Relaxed structures: FeSi3 on amorphous Al2O3

The learned potential PET-MAD made the oxide and the electrode by melting and quenching. DFT then relaxed the atoms toward forces of 0.1 eV/Å.

A periodic stack of oxide and electrode (Al58Fe23O87Si67), relaxed in r2SCAN:
235
Lattice="10.5 0 0 0 10.5 0 0 0 28.5292" pbc="T T T"
O 8.55 2.284 0.077
O 0.466 6.583 0.249
O 6.098 6.584 0.331
O 8.499 8.205 0.321
Al 1.244 2.919 0.375
Al 8.093 10.022 0.407
O 4.025 10.094 0.388
O 8.696 5.692 0.456
O 3.04 2.443 0.608
Al 4.369 1.227 0.656
O 10.327 3.855 1.038
Al 4.783 5.663 1.037
O 1.461 9.325 0.987
O 0.634 1.378 1.339
O 3.173 6.294 1.341
Al 7.117 7.64 1.258
O 6.619 9.266 1.46
Al 10.126 5.527 1.609
Al 8.851 2.213 1.835
O 8.241 0.516 1.922
O 5.501 1.306 2.008
O 7.5 3.343 2.392
O 5.462 4.975 2.467
Al 1.708 9.396 2.697
Al 6.597 10.477 2.719
O 0.82 6.098 2.821
Al 2.498 6.415 2.942
O 7.047 6.929 2.891
Al 7.353 5.058 3.004
Al 0.679 1.186 3.113
Al 6.121 2.498 3.149
O 9.091 5.417 3.21
O 2.395 0.418 3.319
O 9.879 2.387 3.305
O 0.11 9.943 3.394
O 2.468 8.06 3.618
O 3.085 5.117 3.942
O 5.763 9.315 4.039
O 6.88 1.176 4.108
O 4.783 3.062 4.139
Al 4.886 4.872 4.17
Al 10.323 6.043 4.312
Al 6.261 7.62 4.306
O 6.748 4.612 4.631
Al 10.242 2.966 4.931
O 1.107 1.859 4.955
O 5.044 6.509 5.004
Al 10.318 9.391 5.042
Al 2.335 0.647 5.095
O 0.128 7.619 5.075
O 0.528 4.596 5.189
Al 2.315 4.818 5.544
Al 2.165 8.101 5.466
Al 5.038 9.947 5.576
O 3.977 0.891 5.692
O 7.383 7.755 5.666
O 1.468 9.723 5.71
Al 7.529 1.228 5.754
Al 4.605 2.574 5.832
O 8.736 2.627 5.776
O 8.933 10.206 5.778
O 3.92 8.656 6.031
Al 7.471 3.874 6.097
O 2.545 6.488 6.126
O 3.468 3.791 6.309
O 6.292 2.548 6.374
O 6.499 10.346 6.521
Al 7.807 9.188 6.646
Al 4.245 6.993 6.668
O 8.22 5.203 6.852
Al 7.408 6.648 7.106
O 5.724 6.667 7.676
O 8.056 8.076 7.988
Si 0.531 8.12 8.871
Si 3.035 7.704 8.967
Si 5.315 6.816 9.447
Si 7.376 2.983 9.456
Si 8.886 1.237 9.595
Si 1.434 0.441 9.675
Si 8.302 8.202 9.695
Si 0.714 2.696 9.771
Si 4.617 4.697 10.133
Si 8.677 5.104 10.072
Si 4.377 9.174 10.13
Si 2.343 4.309 10.176
Fe 9.941 9.72 10.155
Si 1.705 6.528 10.602
Si 5.229 2.474 10.683
Fe 9.983 6.996 10.689
Fe 9.34 3.128 10.907
Fe 6.287 8.342 10.907
Si 7.802 10.094 10.944
Si 3.527 0.704 10.976
Si 7.548 6.62 11.45
Fe 3.774 7.241 11.431
Si 0.053 1.093 11.511
Fe 7.224 1.697 11.518
Si 0.074 4.87 11.69
Si 0.501 8.716 11.745
Si 5.718 10.492 12.001
Si 7.851 4.3 12.354
Si 4.739 5.502 12.43
Fe 8.733 8.463 12.4
Si 2.284 3.729 12.516
Si 2.616 8.726 12.705
Si 2.121 1.385 12.929
Si 8.958 2.252 12.942
Si 5.503 3.101 12.952
Si 5.181 8.251 13.025
Si 10.073 6.767 13.227
Fe 3.861 0.007 13.34
Si 8.173 0.04 13.328
Si 2.705 6.417 13.399
Fe 0.968 5.103 13.793
Fe 0.098 0.979 13.929
Fe 6.325 5.073 13.892
Si 7.691 6.996 13.911
Fe 6.299 1.16 13.963
Fe 3.696 4.43 14.144
Si 10.129 9.249 14.053
Si 0.015 3.246 14.448
Fe 8.845 4.788 14.518
Si 4.171 1.836 14.622
Fe 1.194 7.715 14.619
Si 2.033 9.929 14.752
Si 7.116 3.128 14.873
Si 5.393 9.77 14.953
Fe 6.16 7.594 15.417
Si 4.457 6.222 15.521
Si 1.348 1.807 15.701
Si 1.925 4.306 15.697
Si 0.073 5.944 15.846
Si 7.239 0.599 15.85
Si 9.49 1.093 15.928
Si 5.12 3.955 15.937
Si 7.813 5.987 16.168
Fe 3.267 2.733 16.394
Si 8.994 3.368 16.446
Si 2.463 6.955 16.392
Si 10.397 8.386 16.418
Si 8.074 8.349 16.886
Si 4.181 9.113 16.904
Fe 1.972 9.121 16.975
Fe 6.38 9.733 17.314
Si 2.664 0.731 17.375
Si 6.832 3.37 17.485
Fe 5.84 5.511 17.461
Si 0.241 0.156 17.653
Fe 1.485 5.205 17.71
Fe 9.513 6.704 17.813
Si 3.728 4.559 17.941
Si 5.768 7.633 17.884
Si 6.015 1.309 18.367
Si 9.988 4.306 18.364
Si 1.228 7.331 18.46
Si 7.708 5.762 18.6
Si 3.8 2.225 18.748
Si 7.904 10.407 18.879
Si 1.704 3.515 19.225
Si 9.712 8.241 19.532
Si 1.463 9.462 19.489
Fe 9.916 0.038 19.65
Si 10.195 2.437 19.99
O 1.933 5.854 21.119
O 9.555 7.431 21.114
O 7.833 4.489 21.244
O 4.71 4.33 21.394
O 5.98 1.725 21.732
Al 6.343 5.113 21.723
O 6.517 6.826 21.697
Al 0.517 6.549 21.809
O 7.046 9.126 21.935
Al 9.184 3.764 22.046
Al 3.3 5.275 21.956
Al 8.076 7.713 22.118
Al 6.466 0.213 22.423
Al 5.234 2.999 22.579
Al 5.477 8.079 22.587
O 10.359 5.067 22.667
O 3.927 6.856 22.732
O 4.824 9.77 22.852
O 1.056 7.646 23.114
O 2.622 4.225 23.338
O 8.781 3.047 23.548
O 5.909 4.534 23.476
O 8.771 7.417 23.754
O 7.243 0.562 23.893
O 4.368 2.085 23.862
Al 0.948 4.654 24.012
Al 2.587 7.098 24.012
Al 4.069 0.219 24.082
O 6.151 7.534 24.147
O 2.397 0.741 24.473
Al 2.684 2.671 24.476
Al 5.523 5.905 24.546
Al 8.01 1.924 24.554
Al 10.376 7.47 24.637
O 0.997 3.109 24.849
O 1.185 6.156 24.945
O 2.933 8.631 24.982
O 3.921 6.251 25.227
Al 7.675 7.463 25.235
O 0.09 9.237 25.203
Al 1.715 9.893 25.404
O 4.938 0.283 25.635
O 9.332 1.279 25.62
Al 5.068 2.038 25.848
O 6.786 2.401 25.824
O 6.707 5.998 25.925
O 7.726 9.167 25.85
O 3.578 3.012 26.007
Al 9.242 10.069 26.095
Al 10.401 2.627 26.151
O 9.299 7.128 26.207
Al 3.929 7.694 26.207
Al 6.183 9.812 26.498
O 9.65 4.06 26.686
O 5.316 8.387 26.84
O 1.842 10.084 27.137
O 0.828 1.934 27.477
Al 6.27 5.428 27.495
O 2.821 7.524 27.58
O 6.982 0.334 27.729
Al 7 2.202 27.655
Al 3.591 3.465 27.726
O 5.122 2.154 27.778
O 9.614 10.188 27.848
O 7.09 4.003 27.906
Al 9.449 7.01 27.95
O 2.051 4.4 28.05
O 4.602 4.898 27.98
Al 8.871 4.029 28.206
Al 2.759 9.157 28.331
Al 0.675 0.318 28.372
Al 2.089 6.115 28.364

A periodic stack of oxide and electrode (Al58Fe23O87Si67), relaxed in r2SCAN:
235
Lattice="10.5 0 0 0 10.5 0 0 0 28.1156" pbc="T T T"
O 9.994 1.054 0.103
O 2.488 1.88 0.415
O 7.203 2.529 0.355
O 6.848 7.61 0.596
O 2.27 9.947 0.648
Al 2.252 8.054 0.808
Al 8.339 1.283 0.948
Al 0.394 10.06 1.008
O 4.14 8.191 1.125
O 5.197 3.731 1.155
Al 7.021 4.212 1.253
O 0.39 3.222 1.376
Al 1.508 4.714 1.392
O 2.365 6.41 1.531
O 0.655 8.38 1.732
Al 2.534 0.883 1.838
O 10.431 5.476 1.969
O 6.759 5.639 2.393
Al 7.192 7.33 2.355
O 0.944 0.542 2.517
O 8.768 0.735 2.518
O 8.065 3.621 2.544
Al 4.262 3.392 2.614
Al 9.786 3.923 2.6
O 2.778 4.337 2.732
Al 0.028 7.055 2.704
O 3.777 1.662 2.894
Al 4.497 8.433 2.877
O 8.814 7.463 3.088
O 6.241 8.66 3.093
Al 2.816 6.053 3.209
Al 10.107 1.099 3.563
O 4.211 6.924 3.733
O 3.611 9.697 3.801
O 1.298 6.62 3.919
O 10.229 2.855 3.97
O 5.366 3.785 3.958
Al 7.192 4.588 3.985
O 9.067 5.219 4.437
Al 4.165 0.842 4.451
O 5.972 0.642 4.679
Al 6.473 9.42 4.748
O 6.821 6.212 4.934
Al 8.49 6.916 4.862
O 10.062 0.207 5.114
O 2.869 2.945 5.329
O 7.74 3.347 5.297
O 7.952 8.712 5.315
Al 9.582 3.782 5.394
Al 4.387 3.813 5.482
Al 5.213 6.735 5.536
O 5.127 8.554 5.565
Al 1.113 6.658 5.694
O 10.01 7.465 5.723
Al 3.418 9.114 5.66
Al 6.803 1.921 5.787
Al 9.563 9.165 5.865
O 4.168 5.426 5.956
O 2.255 7.939 6.044
O 3.548 0.366 6.111
O 0.807 4.923 6.108
O 5.219 2.51 6.392
Al 1.585 3.363 6.468
O 10.414 2.61 6.587
O 7.916 0.982 6.666
Al 9.621 1.043 6.776
Al 4.005 1.639 7.42
O 10.035 9.868 7.439
O 2.542 2.724 7.895
Si 5.862 7.167 8.206
Si 10.138 9.209 9.047
Si 4.964 5.093 9.114
Si 1.926 7.831 9.147
Si 4.136 8.739 9.101
Si 7.984 7.707 9.251
Si 7.445 3.175 9.357
Si 4.824 0.529 9.549
Si 2.978 3.321 9.51
Fe 5.231 2.888 9.732
Si 8.852 1.294 9.901
Si 8.266 5.396 10.003
Si 2.76 5.814 9.972
Si 2.526 0.037 10.368
Fe 6.097 8.504 10.377
Fe 0.226 0.1 10.663
Si 6.933 0.204 10.97
Si 0.176 2.403 11.104
Si 5.014 6.592 11.087
Fe 1.691 4.196 11.19
Si 6.232 4.442 11.156
Fe 3.316 8.185 11.29
Si 1.029 8.583 11.423
Si 10.016 5.055 11.463
Si 4.034 3.353 11.741
Fe 4.893 1.1 11.821
Si 7.585 7.572 11.883
Fe 2.195 1.677 12.024
Si 9.353 9.378 12.008
Si 1.471 6.212 12.19
Fe 8.9 1.04 12.33
Si 5.238 9.325 12.314
Fe 7.962 5.351 12.59
Fe 9.949 7.277 12.61
Si 2.906 10.092 12.671
Si 6.731 1.63 12.991
Si 8.941 3.234 12.976
Fe 5.195 5.096 13.061
Si 3.828 6.85 13.188
Si 0.493 1.133 13.314
Si 1.853 3.581 13.321
Fe 1.939 8.028 13.569
Si 3.828 1.773 13.667
Si 6.445 6.487 14.04
Si 6.876 3.891 14.152
Si 6.69 8.843 14.172
Si 8.52 10.419 14.293
Si 8.762 6.471 14.498
Si 10.201 8.401 14.545
Si 3.928 4.024 14.646
Si 10.399 3.12 14.814
Si 1.607 9.784 15.041
Si 1.181 6.441 15.084
Si 6.966 1.414 15.373
Fe 1.7 4.318 15.473
Fe 1.207 1.385 15.627
Si 3.199 8 15.607
Si 3.6 0.854 15.816
Fe 7.001 7.302 15.945
Fe 8.306 3.398 15.974
Fe 5.62 4.785 16.008
Si 5.266 9.079 16.11
Si 9.489 1.469 16.319
Si 10.149 4.885 16.33
Si 3.476 5.725 16.412
Fe 10.102 9.809 16.413
Fe 9.806 7.104 16.467
Fe 5.488 0.758 16.902
Si 7.768 5.462 16.944
Si 8.152 8.813 17.01
Si 2.181 2.83 17.204
Si 4.493 2.884 17.193
Si 1.27 8.369 17.231
Si 6.749 2.756 17.342
Si 1.478 0.638 17.694
Si 5.643 6.551 17.742
Si 1.9 4.947 17.951
Fe 6.205 8.834 18.138
Si 9.268 3.14 18.154
Si 9.444 0.371 18.543
Si 10.226 5.582 18.644
Si 4.538 10.398 18.728
Si 9.92 7.91 18.757
Fe 0.758 9.672 19
Si 6.971 0.26 19.139
Fe 5.597 2.143 19.132
Si 7.747 5.473 19.408
Si 5.364 4.432 19.531
Si 7.616 7.865 19.486
Si 7.547 3.112 19.828
Al 3.272 0.527 20.8
O 1.808 10.01 20.847
O 7.198 0.229 20.995
O 4.772 1.847 21.067
O 7.947 8.296 21.154
O 4.914 4.467 21.361
O 2.392 2.052 21.619
O 9.793 0.873 21.699
Al 9.069 2.512 21.682
O 10.298 3.712 21.659
Al 8.618 9.92 21.763
Al 5.81 0.74 21.944
Al 3.86 3.092 21.969
O 4.483 10.032 21.959
Al 0.672 10.307 22.094
Al 1.283 3.274 22.32
Al 7.469 7.052 22.261
O 5.616 7.181 22.272
O 10.09 8.973 22.49
O 2.593 4.442 22.589
Al 5.551 5.452 22.639
O 7.33 5.298 22.692
Al 4.657 8.561 22.871
O 8.482 2.66 23.432
O 6.208 1.438 23.475
O 8.155 10.143 23.486
O 1.247 0.093 23.815
O 4.172 2.953 23.791
O 8.058 7.538 23.832
Al 8.314 4.37 23.855
O 3.257 8.505 23.965
O 0.934 2.865 24.076
Al 9.296 8.828 24.115
Al 3.356 4.471 24.169
Al 7.847 1.169 24.341
O 4.876 5.417 24.3
O 5.64 8.966 24.309
O 9.728 5.022 24.692
Al 1.795 9.133 24.683
Al 0.611 1.345 24.916
Al 5.236 1.997 24.908
O 0.304 8.271 25.027
Al 6.985 8.19 25.105
Al 0.641 4.17 25.225
O 9.463 0.882 25.399
O 7.412 4.456 25.394
O 2.217 5.028 25.389
Al 4.248 9.476 25.363
O 4.138 0.754 25.508
O 6.735 1.195 25.811
O 8.344 9.028 25.839
Al 5.77 5.151 25.907
O 6.634 6.826 26.197
O 2.63 9.541 26.191
O 5.161 3.434 26.311
O 1.512 1.573 26.385
Al 8.893 4.731 26.46
O 10.275 3.612 26.7
Al 0.171 7.742 26.724
O 5.357 9.074 26.805
O 9.427 6.51 26.941
Al 9.122 10.361 26.876
Al 2.699 5.697 27.041
Al 6.182 0.144 27.145
Al 2.96 0.699 27.109
O 4.439 6.146 27.1
O 1.767 7.218 27.312
Al 7.806 6.758 27.54
O 10.284 9.205 27.598
O 4.848 1.009 27.93
Al 0.88 2.579 27.874
Al 5.48 2.651 27.897
O 2.013 4.362 27.881
O 7.704 5.03 27.908
Al 5.194 7.641 27.881
O 7.697 10.464 28.008

A periodic stack of oxide and electrode (Al58Fe23O87Si67), relaxed in r2SCAN:
235
Lattice="10.5 0 0 0 10.5 0 0 0 28.43" pbc="T T T"
O 8.874 8.53 0.159
O 6.655 0.26 0.394
O 1.125 0.943 0.429
O 8.821 2.118 0.599
O 6.307 7.607 0.63
Al 7.064 6.037 0.755
Al 7.213 9.084 0.777
Al 9.995 7.301 0.856
Al 2.658 1.548 1.422
Al 10.337 1.683 1.351
O 5.549 5.2 1.447
Al 4.053 6.307 1.367
O 8.635 6.44 1.686
Al 2.386 8.838 1.669
Al 7.646 1.145 1.827
O 0.958 7.713 1.817
O 3.703 2.848 2.123
O 2.735 5.418 2.203
O 6.537 2.381 2.296
O 3.785 7.884 2.33
O 2.66 -0.001 2.426
O 7.456 9.817 2.433
O 1.139 2.331 2.503
Al 5.38 3.626 2.452
O 9.364 1.12 2.756
Al 1.56 6.334 3.223
Al 2.887 3.778 3.402
Al 8.692 6.199 3.414
O 10.399 5.98 3.765
Al 0.046 1.774 3.897
O 4.601 4.311 3.939
O 7.618 4.934 3.871
Al 7.222 9.139 4.007
Al 2.609 0.494 4.142
O 8.39 7.789 4.236
Al 3.931 8.117 4.165
O 2.074 7.75 4.276
O 1.901 4.797 4.42
O 5.771 8.197 4.394
O 3.043 2.138 4.618
O 10.099 3.223 4.736
O 0.945 0.476 4.803
O 3.703 9.838 4.885
Al 0.3 4.927 5.255
O 7.221 10.377 5.346
Al 4.533 5.122 5.467
O 4.09 6.835 5.529
Al 7.646 4.712 5.588
O 5.7 2.235 5.818
Al 8.902 7.486 5.921
Al 1.427 7.817 5.947
O 9.108 5.722 5.994
Al 5.76 7.36 6.04
Al 4.032 2.385 6.071
O 6.158 5.569 6.106
Al 7.241 1.569 6.194
O 10.262 8.566 6.152
O 9.49 1.037 6.423
Al 9.798 2.754 6.444
O 8.057 3.177 6.432
O 1.305 6.184 6.494
Al 0.336 10.302 6.463
O 3.59 4.076 6.578
O 7.402 7.972 6.734
Al 3.65 9.866 6.683
O 2.018 9.264 6.794
O 0.629 3.82 6.853
Al 6.728 9.583 6.869
O 5.103 8.914 7.011
O 3.624 1.075 7.342
Al 2.059 4.781 7.28
O 6.882 0.586 7.753
Si 0.541 0.585 9.065
Si 3.376 1.469 9.109
Si 6.002 4.808 9.146
Si 6.889 0.508 9.457
Si 10.412 4.084 9.67
Si 2.301 4.737 9.709
Si 5.642 6.986 9.697
Si 3.023 7.26 9.79
Si 8.037 3.966 9.932
Si 5.355 2.554 10.048
Fe 1.61 2.538 10.082
Si 9.007 0.536 10.159
Si 0.67 6.396 10.414
Si 1.138 9.076 10.449
Si 7.955 7.326 10.592
Si 6.016 9.152 10.603
Si 3.423 9.969 10.575
Fe 7.315 2.046 10.983
Si 4.604 5.116 11.271
Fe 9.267 5.44 11.287
Si 1.517 0.802 11.48
Fe 6.658 5.776 11.647
Si 2.928 3.415 11.71
Fe 2.577 5.968 11.742
Si 9.234 9.336 11.73
Si 0.229 3.362 11.927
Si 5.774 0.899 12.247
Fe 5.353 3.192 12.327
Si 7.907 3.822 12.296
Fe 0.466 7.837 12.281
Si 2.743 8.128 12.296
Si 9.317 1.435 12.433
Fe 4.615 9.38 12.361
Fe 7.164 8.534 12.524
Si 5.118 7.175 12.761
Si 0.361 5.669 12.927
Si 8.437 6.703 12.983
Fe 0.419 10.375 13.31
Si 2.944 0.09 13.43
Fe 7.415 1.928 13.547
Fe 1.773 4.007 13.585
Si 5.991 5.012 13.702
Si 3.499 2.391 13.796
Si 3.218 5.723 13.949
Si 7.13 10.282 14.046
Si 0.587 2.094 14.149
Si 9.121 8.9 14.097
Si 1.024 8.367 14.534
Si 5.3 8.85 14.491
Si 5.699 2.702 14.642
Si 7.886 3.645 14.914
Fe 9.722 6.806 14.864
Fe 4.98 6.539 15.037
Si 0.348 4.845 15.194
Si 7.461 6.115 15.249
Si 0.556 0.018 15.621
Si 2.95 7.584 15.677
Si 3.209 0.171 15.784
Si 2.404 3.525 15.77
Si 7.749 1.357 15.976
Si 5.616 0.321 16.243
Fe 4.228 2.236 16.164
Si 4.801 4.543 16.158
Si 10.264 2.645 16.276
Si 8.356 9.519 16.486
Fe 8.86 4.69 16.577
Si 1.048 6.64 16.645
Fe 4.554 8.837 16.643
Fe 10.384 8.607 16.826
Fe 1.741 1.54 16.912
Fe 6.595 3.268 16.884
Si 8.883 6.916 17.096
Fe 9.614 0.701 17.244
Fe 1.031 4.445 17.326
Si 4.816 6.705 17.43
Si 6.78 5.286 17.884
Si 6.369 8.778 17.893
Si 8.466 2.664 18.005
Si 3.218 5.07 18.188
Si 3.254 9.891 18.156
Si 0.959 9.997 18.286
Si 4.915 3.369 18.378
Si 3.453 1.649 18.497
Fe 8.401 8.465 18.634
Si 9.57 4.701 18.809
Si 1.542 2.945 19.029
Si 0.075 7.813 18.976
Si 10.424 1.354 19.241
Si 1.33 5.476 19.55
Si 7.941 6.399 19.631
O 9.635 1.024 20.681
Al 8.822 9.729 20.932
O 7.38 6.158 21.28
Al 8.507 2.076 21.601
O 3.575 6.737 21.648
O 0.024 9.212 21.594
O 7.269 3.358 21.679
O 5.133 1.306 21.833
O 2.991 9.933 21.777
O 7.71 0.484 21.886
O 4.103 3.731 21.898
O 5.59 8.829 21.872
O 1.663 1.607 21.977
Al 1.266 10.308 22.118
Al 3.416 1.207 22.212
Al 5.626 3.01 22.246
Al 3.831 8.36 22.17
O 9.651 3.284 22.288
Al 6.828 7.581 22.285
O 8.337 8.47 22.338
Al 8.402 4.784 22.378
Al 6.133 10.455 22.434
Al 3.349 5.207 22.45
O 9.78 6.032 22.506
Al 9.964 7.815 22.554
Al 0.861 3.042 22.743
O 1.639 4.669 22.904
Al 0.533 5.772 23.786
O 0.715 7.544 23.813
O 3.509 8.175 23.908
O 1.197 10.116 23.862
O 3.421 1.292 24
O 5.754 2.946 24.029
O 7.818 5.044 23.983
O 6.32 7.358 23.971
O 5.855 0.036 24.147
O 4.052 5.444 24.105
O 0.859 2.47 24.415
Al 1.913 8.576 24.735
Al 4.686 7.03 24.799
Al 1.898 0.91 24.861
Al 4.961 1.549 24.905
Al 5.071 4.285 25.041
Al 7.299 6.274 25.06
O 0.269 5.128 25.392
Al 5.949 9.633 25.712
O 5.8 5.695 25.816
O 4.204 3.018 25.911
Al 0.626 3.38 25.957
O 2.48 9.841 25.958
O 8.677 6.894 26.062
O 2.212 7.258 26.07
O 4.829 8.278 26.161
O 7.521 9.341 26.251
O 5.196 0.583 26.406
O 1.667 1.67 26.511
O 10.496 9.521 26.727
O 9.585 3.562 26.829
Al 9.478 5.441 26.827
Al 8.987 8.67 26.771
Al 3.022 2.708 27.121
O 1.973 4.162 27.105
Al 3.312 8.273 27.106
Al 1.874 5.974 27.291
Al 1.389 10.369 27.377
O 6.546 2.74 27.515
Al 8.132 3.254 27.847
Al 5.598 1.37 27.924
O 8.011 5.065 28.001
O 0.184 6.252 27.953
O 3.305 6.669 28.202
O 3.776 1.699 28.363
O 2.529 9.249 28.388

A periodic stack of oxide and electrode (Al58Fe23O87Si67), relaxed in r2SCAN:
235
Lattice="10.5 0 0 0 10.5 0 0 0 27.8399" pbc="T T T"
O 8.847 5.628 0.142
O 7.89 3.006 0.197
O 8.139 0.273 0.342
Al 4.804 5.045 0.49
O 5.223 3.259 0.678
O 5.85 6.376 0.785
Al 7.608 6.85 0.775
O 3.086 5.186 0.976
O 4.402 0.622 1.191
O 3.692 8.36 1.176
O 0.616 6.168 1.334
Al 2.08 7.385 1.286
Al 2.811 10.019 1.323
Al 0.632 1.941 1.425
Al 6.778 3.088 1.623
O 7.018 8.35 1.717
O 1.493 3.352 1.862
O 1.369 8.965 1.871
Al 8.339 0.546 2.039
Al 5.277 7.909 1.992
O 1.965 0.937 2.085
O 6.817 1.429 2.406
O 9.685 1.694 2.431
O 8.353 6.475 2.444
Al 2.022 4.943 2.535
Al 5.242 0.641 2.749
O 9.098 9.623 2.659
O 6.633 4.318 2.782
Al 10.054 6.15 2.795
O 2.483 6.671 2.923
Al 8.204 8.157 3.119
Al 2.578 2.322 3.173
O 5.257 9.446 3.174
Al 0.295 9.155 3.262
O 3.195 3.983 3.533
O 5.114 6.821 3.469
O 0.478 4.988 3.717
O 4.139 1.537 3.784
O 10.032 7.645 3.752
Al 6.299 5.533 3.984
Al 10.189 1.419 4.113
O 1.257 2.168 4.385
Al 3.285 7.136 4.442
O 0.242 10.303 4.571
O 7.389 8.206 4.731
Al 5.778 9.029 4.844
O 8.637 1.073 4.924
O 1.945 8.342 4.97
Al 3.681 4.332 5.193
O 5.314 4.858 5.323
O 7.627 5.608 5.301
O 5.891 0.183 5.503
Al 0.817 5.07 5.463
O 2.571 5.699 5.477
O 4.325 8.269 5.534
Al 4.491 1.471 5.602
Al 8.476 7.101 5.957
Al 0.6 7.906 6.044
O 2.985 0.472 6.1
Al 7.279 1.424 6.062
Al 1.713 1.976 6.131
O 5.907 2.528 6.071
O 3.299 2.875 6.077
O 10.285 6.346 6.101
Al 9.565 10.438 6.089
Al 6.762 4.188 6.311
O 9.557 8.699 6.28
Al 2.998 9.221 6.298
O 0.629 3.628 6.439
O 8.204 3.06 6.618
O 0.151 1.223 6.785
O 8.107 0.275 7.257
Al 9.798 2.783 7.327
O 1.696 8.47 7.398
Si 7.935 7.592 8.449
Si 6.322 5.207 8.651
Si 7.637 9.936 8.65
Si 3.289 2.465 8.812
Si 4.244 9.029 8.88
Si 1.636 8.018 9.05
Si 2.822 0.268 9.344
Si 10.11 6.99 9.333
Si 1.353 3.651 9.424
Si 5.394 3.181 9.545
Si 9.398 2.747 9.787
Si 6.077 0.689 9.973
Si 4.396 5.748 9.955
Si 0.697 0.411 10.288
Fe 10.238 4.921 10.303
Si 7.882 4.517 10.424
Fe 3.225 7.661 10.55
Si 9.141 9.827 10.479
Fe 3.303 3.823 10.652
Si 2.003 5.734 10.661
Si 7.243 6.936 10.7
Si 5.413 8.335 10.912
Fe 6.983 2.464 11.111
Fe 4.343 10.25 11.062
Fe 0.734 2.493 11.332
Si 3.039 1.68 11.441
Fe 0.514 8.785 11.457
Si 9.046 1.335 11.759
Si 10.497 6.58 11.801
Si 5.123 3.703 11.997
Si 2.637 9.127 12.249
Si 8.8 8.291 12.33
Si 10.158 4.09 12.422
Fe 8.442 5.759 12.401
Si 5.641 1.151 12.495
Si 2.396 4.395 12.637
Si 1.078 0.531 12.693
Fe 2.034 6.814 12.721
Si 4.287 7.189 12.718
Si 7.683 3.656 12.896
Fe 6.567 7.814 12.864
Si 6.11 5.598 13.188
Fe 3.303 0.494 13.455
Si 5.003 9.437 13.542
Fe 7.714 1.507 13.589
Fe 9.758 10.055 13.596
Si 3.944 2.641 13.905
Si 0.773 8.394 13.889
Si 7.479 9.684 13.873
Si 9.866 1.917 14.243
Fe 0.973 3.672 14.175
Si 9.81 5.398 14.389
Fe 3.129 8.348 14.442
Si 3.171 5.98 14.546
Fe 5.4 1.083 15.009
Fe 7.497 5.143 14.974
Si 1.869 1.447 15.064
Si 6.822 2.922 15.105
Si 7.209 7.441 15.094
Fe 1.105 6.571 15.277
Si 5.1 5.032 15.548
Si 3.558 10.279 15.682
Si 7.573 0.662 15.797
Si 10.319 10.462 15.821
Fe 8.5 9.145 15.895
Si 9.638 7.303 15.985
Si 4.435 7.855 16.128
Fe 0.169 2.332 16.325
Si 8.823 3.624 16.336
Si 1.8 8.571 16.324
Si 4.497 2.809 16.374
Si 1.151 4.391 16.401
Fe 1.661 0.184 17.112
Fe 5.903 6.498 17.055
Fe 6.656 2.186 17.224
Si 6.732 8.768 17.223
Si 8.023 5.621 17.31
Si 5.428 0.216 17.413
Si 2.32 2.406 17.407
Si 1.539 6.346 17.62
Si 8.893 1.68 17.77
Si 5.768 4.273 18.005
Si 9.117 8.849 18.079
Si 3.404 9.748 18.246
Si 3.635 7.327 18.34
Si 9.812 6.634 18.483
Si 7.929 3.621 18.743
Si 10.446 0.203 18.768
Si 7.153 7.274 18.977
Si 5.203 5.983 19.524
O 9.796 6.016 20.08
O 0.118 0.405 20.574
Al 9.097 4.502 20.92
O 2.963 0.406 21.025
Al 1.514 9.971 21.306
O 7.903 1.597 21.361
O 1.37 8.195 21.351
O 10.308 3.231 21.48
Al 10.352 7.089 21.451
Al 9.586 1.527 21.584
O 5.068 2.812 21.821
O 7.575 4.248 21.824
Al 3.626 1.72 21.897
O 1.209 5.812 21.879
O 9.223 8.325 21.907
Al 6.808 2.669 22.122
O 2.693 3.227 22.27
Al 1.165 4.095 22.325
O 6.486 7.214 22.26
O 9.321 5.747 22.551
Al 2.298 7.074 22.562
Al 4.27 4.162 22.825
O 3.728 8.252 22.8
Al 7.428 5.731 22.854
O 3.616 5.826 22.875
Al 7.793 8.314 22.853
O 1.6 10.254 23.112
Al 4.989 6.973 23.229
O 9.58 0.973 23.348
O 4.112 0.841 23.458
O 5.871 5.035 23.463
Al 3.296 9.775 23.536
O 7.175 9.71 23.581
O 6.718 1.995 23.855
O 0.635 4.359 23.988
Al 7.905 0.659 24.075
Al 10.294 5.992 24.117
O 8.007 7.005 24.186
O 1.15 7.287 24.168
Al 0.502 0.487 24.266
O 4.402 3.478 24.52
Al 5.061 1.86 24.571
O 5.341 6.882 25.015
O 1.095 1.907 25.189
Al 5.243 4.993 25.247
O 3.193 9.158 25.206
Al 0.312 3.531 25.488
Al 1.548 8.368 25.638
O 9.729 5.666 25.734
Al 7.039 6.946 25.658
O 0.676 9.953 25.679
O 8.15 0.45 25.824
O 9.175 3.052 25.954
O 6.876 5.133 26.08
O 4.765 1.171 26.18
Al 4.194 9.904 26.481
Al 1.483 0.97 26.695
O 4.148 4.843 26.663
Al 8.331 4.404 26.805
O 5.734 9.336 26.84
O 1.017 4.448 26.872
O 7.818 7.866 26.98
Al 7.411 9.653 26.995
Al 8.775 1.633 27.099
O 1.34 7.378 27.114
O 2.704 2.404 27.365
Al 2.622 4.172 27.401
Al 0.087 6.002 27.355
O 2.662 10.305 27.389
O 0.066 1.455 27.681
Al 4.336 1.88 27.784
